Relaxed structures: Fm-3m ScS(100) on Fm-3m ZrC(100)

4 cells of ScS(100) on 5 of ZrC(100), with [01-1] along [01-3]; the film is strained by +1.1% and +1.1% in the plane and −0.1% along its normal. The learned potential PET-MAD placed the film on the substrate, for up to three pairs of terminations. DFT then relaxed up to 6 Å on each side of the interface, with the rest of the substrate held and the rest of the film rigid, and the same atoms of each slab alone.

The interface (25 C, 20 S, 20 Sc and 25 Zr atoms), relaxed in r2SCAN+rVV10:
90
Lattice="3.3272 6.6543 0 -6.6543 3.3272 0 0 0 35.84" pbc="T T F"
C -1.665 1.66 6.596
C -4.992 4.987 6.596
C -1.665 4.987 6.596
C 1.662 4.987 6.596
C -1.665 8.315 6.596
Zr -3.33 3.326 6.671
Zr -0.003 3.326 6.671
Zr -3.33 6.654 6.671
Zr -0.003 6.654 6.671
Zr 3.324 6.654 6.671
C -3.33 3.325 8.926
C -0.003 3.325 8.926
C -3.33 6.652 8.926
C -0.003 6.652 8.926
C 3.324 6.652 8.926
Zr -1.665 1.665 8.964
Zr -4.992 4.992 8.964
Zr -1.665 4.992 8.964
Zr 1.662 4.992 8.964
Zr -1.665 8.319 8.964
Zr 0 0 11.284
C -1.664 1.664 11.284
Zr -3.327 3.327 11.284
Zr 0 3.327 11.284
C -4.991 4.991 11.284
C -1.664 4.991 11.284
C 1.664 4.991 11.284
Zr -3.327 6.654 11.284
Zr 0 6.654 11.284
C -1.664 8.318 11.284
Zr -1.673 1.65 13.595
Zr -4.978 5.006 13.598
Zr -1.668 5.011 13.607
Zr 1.666 4.989 13.609
Zr -1.657 8.296 13.608
C -3.326 3.327 13.668
C -0.009 3.341 13.66
C -0.016 6.64 13.683
C -3.308 6.666 13.685
C -3.314 9.968 13.66
Zr -0.039 3.296 15.846
Zr -6.613 3.357 15.842
C -1.635 1.597 15.917
Zr -3.326 3.324 15.854
C -5.021 5.061 15.929
C 1.672 4.992 15.999
Zr 0.062 6.612 15.952
Zr -3.38 6.695 15.962
C -1.747 4.955 16.189
C -1.571 8.345 16.184
Sc -2.213 4.923 18.436
Sc -1.066 8.334 18.436
S 0.066 5.896 18.829
S -3.339 7.352 18.83
S -1.625 2.481 18.878
Sc 0.916 3.241 18.904
S -4.961 4.11 18.874
Sc 2.471 6.657 18.917
S -2.454 4.959 21.347
S -0.802 8.286 21.346
Sc -1.597 2.464 21.43
S 0.866 3.3 21.417
Sc -4.988 4.124 21.428
Sc 0.059 5.796 21.428
S 2.532 6.618 21.422
Sc -3.316 7.452 21.43
S -1.629 2.463 23.99
Sc 0.867 3.295 23.99
S -4.956 4.127 23.99
Sc -2.46 4.959 23.99
S 0.035 5.791 23.99
Sc 2.53 6.622 23.99
S -3.292 7.454 23.99
Sc -0.797 8.286 23.99
S 0.866 3.292 26.526
S -2.461 4.955 26.526
S 2.529 6.619 26.526
S -0.798 8.282 26.526
Sc -1.628 2.461 26.601
Sc -4.955 4.124 26.601
Sc 0.036 5.788 26.601
Sc -3.291 7.452 26.601
Sc 0.865 3.292 28.985
Sc -2.462 4.955 28.985
Sc 2.528 6.619 28.985
Sc -0.799 8.283 28.985
S -1.63 2.46 29.278
S -4.957 4.124 29.278
S 0.034 5.787 29.278
S -3.293 7.451 29.278

The strained slab of Fm-3m ScS(100) alone (20 S and 20 Sc atoms), relaxed in r2SCAN+rVV10:
40
Lattice="3.3272 6.6543 0 -6.6543 3.3272 0 0 0 24" pbc="T T F"
S -1.606 2.46 6.695
S -4.934 4.123 6.695
S 0.057 5.787 6.695
S -3.27 7.45 6.695
Sc 0.889 3.291 7.027
Sc -2.439 4.955 7.027
Sc 2.552 6.619 7.027
Sc -0.775 8.281 7.027
Sc -1.605 2.459 9.371
Sc -4.933 4.124 9.371
Sc 0.059 5.787 9.371
Sc -3.269 7.451 9.371
S 0.89 3.292 9.465
S -2.437 4.955 9.465
S 2.554 6.619 9.465
S -0.774 8.283 9.465
S -1.604 2.462 12.005
Sc 0.891 3.294 12.005
S -4.931 4.126 12.005
Sc -2.436 4.958 12.005
S 0.059 5.79 12.005
Sc 2.555 6.621 12.005
S -3.268 7.453 12.005
Sc -0.773 8.285 12.005
S 0.89 3.291 14.541
S -2.437 4.954 14.541
S 2.554 6.618 14.541
S -0.773 8.281 14.541
Sc -1.603 2.46 14.616
Sc -4.931 4.123 14.616
Sc 0.06 5.787 14.616
Sc -3.267 7.451 14.616
Sc 0.889 3.291 17
Sc -2.438 4.955 17
Sc 2.553 6.618 17
Sc -0.775 8.282 17
S -1.605 2.459 17.292
S -4.933 4.123 17.292
S 0.058 5.787 17.292
S -3.269 7.45 17.292
